Relaxed surfaces of Y4BiTe7 (P-4m2)

Miller indices refer to the conventional cell with roughly a = 4.3 Å, c = 18.0 Å. A slab's termination, or an adsorbate's site, needn't be the most stable one. Unless it was free, the lattice is the bulk crystal's, which may come from another functional.

A (112) slab (4 Bi, 28 Te and 16 Y atoms), relaxed in r2SCAN+rVV10:
48
Lattice="6.2281 0 0 0 19.019 0 0 0 25.4816" pbc="T T F"
Te 0.042 7.523 7.826
Te 3.092 7.526 7.826
Te 4.687 11.105 7.859
Te 1.554 1.647 8.014
Y 1.568 10.228 8.01
Bi 6.144 16.92 8.081
Y 4.668 0.844 8.24
Te 3.153 17.04 8.312
Te 1.579 13.258 8.672
Te 4.671 3.847 8.767
Y 1.56 4.633 9.149
Y 4.681 13.96 9.14
Y 4.68 9.169 10.381
Y 1.543 18.87 10.643
Te 1.564 10 10.937
Te 4.67 0.645 11.151
Te 0.003 6.487 11.182
Te 3.116 6.488 11.181
Te 6.206 15.989 11.197
Bi 3.11 15.971 11.318
Te 4.673 12.178 11.638
Te 1.559 2.84 11.754
Y 1.557 13.05 11.772
Y 4.674 3.735 11.932
Y 1.56 8.146 13.55
Te 4.673 9.041 13.727
Y 4.671 17.85 13.71
Te 1.559 18.722 13.843
Bi 6.224 14.929 14.164
Te 0.002 5.393 14.301
Te 3.117 5.394 14.299
Te 1.556 11.236 14.331
Te 3.092 14.911 14.284
Te 4.678 1.881 14.544
Y 4.657 12.029 14.839
Y 1.566 2.711 15.101
Y 4.674 7.248 16.332
Y 1.567 16.94 16.342
Te 1.557 8.034 16.715
Te 4.693 17.642 16.809
Y 1.554 11.037 17.242
Te 0.039 13.86 17.17
Bi 3.03 13.98 17.4
Y 4.682 1.653 17.471
Te 4.668 10.234 17.467
Te 1.573 0.775 17.622
Te 3.156 4.358 17.655
Te 6.206 4.355 17.656

A (110) slab (4 Bi, 28 Te and 16 Y atoms), relaxed in r2SCAN+rVV10:
48
Lattice="6.2281 0 0 0 17.9704 0 0 0 27.7562" pbc="T T F"
Te 4.672 3.273 7.722
Te 1.56 5.656 7.661
Y 4.676 6.382 8.094
Y 1.559 2.634 8.216
Te 3.157 9.018 8.738
Te 6.196 9.019 8.739
Bi 3.044 17.785 8.995
Te 0.048 17.959 9.186
Y 1.561 6.679 10.665
Te 1.568 12.261 10.72
Te 4.687 14.491 10.732
Y 4.655 2.473 10.8
Y 4.681 11.341 10.841
Te 4.673 5.659 10.943
Y 1.56 15.356 10.94
Te 1.555 3.47 11.015
Te 0.004 8.958 12.233
Te 3.121 8.96 12.231
Te 3.092 17.945 12.238
Bi 6.226 0.003 12.371
Y 4.661 15.35 13.718
Y 1.562 11.36 13.756
Te 4.667 3.406 13.862
Te 1.56 5.77 13.886
Te 4.674 12.2 13.871
Te 1.553 14.564 13.894
Y 1.547 2.621 14.039
Y 4.676 6.61 14
Bi 3.112 17.968 15.385
Te 6.206 0.025 15.519
Te 0.007 9.011 15.525
Te 3.118 9.012 15.523
Te 4.669 14.5 16.741
Y 4.674 2.614 16.816
Te 1.559 12.312 16.813
Y 1.567 6.63 16.916
Te 1.573 3.479 17.024
Te 4.682 5.71 17.037
Y 1.541 15.498 16.956
Y 4.675 11.291 17.092
Te 3.162 0.012 18.57
Bi 6.158 0.185 18.761
Te 0.043 8.952 19.018
Te 3.082 8.952 19.017
Y 4.673 15.336 19.54
Y 1.562 11.588 19.662
Te 1.557 14.697 20.035
Te 4.674 12.314 20.096

A (111) slab (8 Bi, 56 Te and 32 Y atoms), relaxed in r2SCAN+rVV10:
96
Lattice="6.2281 0 0 0 36.4764 0 0 0 27.5733" pbc="T T F"
Bi 6.16 36.431 7.742
Te 3.202 0.003 7.847
Te 1.539 12.315 8.135
Te 4.658 30.637 8.197
Y 4.658 11.529 8.471
Y 1.547 29.81 8.495
Te 4.651 14.657 8.587
Te 3.138 8.838 8.702
Te 6.179 8.827 8.708
Te 0.022 27.114 8.707
Te 3.07 27.107 8.701
Te 1.545 32.884 8.713
Y 4.652 33.653 9.022
Y 1.553 15.208 9.128
Te 1.57 21.371 9.728
Y 1.578 2.241 9.881
Te 4.694 3.135 9.854
Y 4.668 20.63 10.032
Te 4.684 23.655 10.138
Te 1.578 5.332 10.168
Bi 0.002 17.805 10.248
Y 4.687 6.208 10.439
Y 1.567 24.49 10.413
Te 3.103 17.763 10.486
Bi 3.119 35.948 10.848
Te 6.223 35.965 10.759
Y 1.559 10.844 10.962
Y 4.666 29.138 10.994
Te 4.679 11.818 11.397
Te 1.55 30.031 11.432
Te 1.571 13.987 11.778
Y 4.696 14.999 11.768
Te 4.66 32.287 11.79
Y 1.54 33.16 11.806
Te 0.012 8.345 12.171
Te 3.129 8.348 12.164
Te 0 26.606 12.171
Te 3.114 26.606 12.17
Y 1.531 19.942 12.601
Y 4.697 1.795 12.66
Te 1.575 2.544 12.937
Te 4.655 20.811 12.94
Te 1.551 23.077 13.249
Te 4.686 4.875 13.307
Y 1.571 5.726 13.305
Y 4.67 23.993 13.291
Te 0.001 17.199 13.616
Bi 3.109 17.182 13.696
Bi 6.223 35.406 13.878
Te 3.115 35.388 13.958
Y 4.685 10.385 14.268
Te 1.572 11.236 14.266
Y 1.556 28.595 14.282
Te 4.665 29.511 14.324
Te 4.689 13.567 14.636
Te 1.541 31.776 14.633
Y 1.583 14.316 14.913
Y 4.645 32.646 14.972
Te 0.015 7.764 15.409
Te 3.126 7.767 15.403
Te 0 25.982 15.404
Te 3.114 25.982 15.403
Y 1.582 1.112 15.806
Te 4.685 2.124 15.796
Y 4.654 19.428 15.767
Te 1.546 20.301 15.784
Te 4.664 22.557 16.142
Te 1.565 4.293 16.176
Y 4.673 5.267 16.611
Y 1.552 23.449 16.579
Bi 0.005 16.64 16.726
Te 3.108 16.622 16.814
Y 1.573 9.903 17.134
Te 6.217 34.825 17.088
Y 4.681 28.098 17.16
Bi 3.116 34.783 17.325
Te 4.692 10.78 17.406
Te 1.57 28.933 17.435
Y 1.554 31.958 17.541
Te 1.58 12.976 17.72
Y 4.692 13.871 17.692
Te 4.684 31.217 17.845
Y 4.667 0.903 18.445
Y 1.538 18.935 18.551
Te 0.024 7.273 18.871
Te 3.065 7.284 18.865
Te 4.659 19.704 18.86
Te 3.136 25.473 18.866
Te 6.184 25.481 18.872
Te 1.537 1.454 18.987
Y 1.544 4.582 19.103
Y 4.661 22.778 19.078
Te 4.653 3.796 19.438
Te 1.544 21.951 19.376
Te 0.088 16.108 19.727
Bi 3.046 16.157 19.832

A (001) slab (2 Bi, 14 Te and 8 Y atoms), relaxed in r2SCAN+rVV10:
24
Lattice="6.2281 0 0 0 6.2281 0 0 0 33.2704" pbc="T T F"
Te 0 0 7.733
Te 3.114 0 7.734
Y 1.558 1.332 10.044
Y 4.671 4.896 10.044
Te 4.673 1.717 10.888
Te 1.555 4.511 10.888
Te 1.561 1.482 13.23
Te 4.667 4.746 13.23
Y 4.674 1.602 14.017
Y 1.554 4.626 14.017
Bi 0 0 16.64
Te 0 3.114 16.607
Bi 3.114 3.114 16.63
Te 3.114 0 16.663
Y 1.56 1.512 19.253
Y 4.668 4.716 19.253
Te 4.675 1.632 20.04
Te 1.553 4.596 20.04
Te 1.559 1.397 22.383
Te 4.669 4.831 22.383
Y 4.672 1.782 23.226
Y 1.557 4.446 23.226
Te 0 3.114 25.537
Te 3.114 3.114 25.537
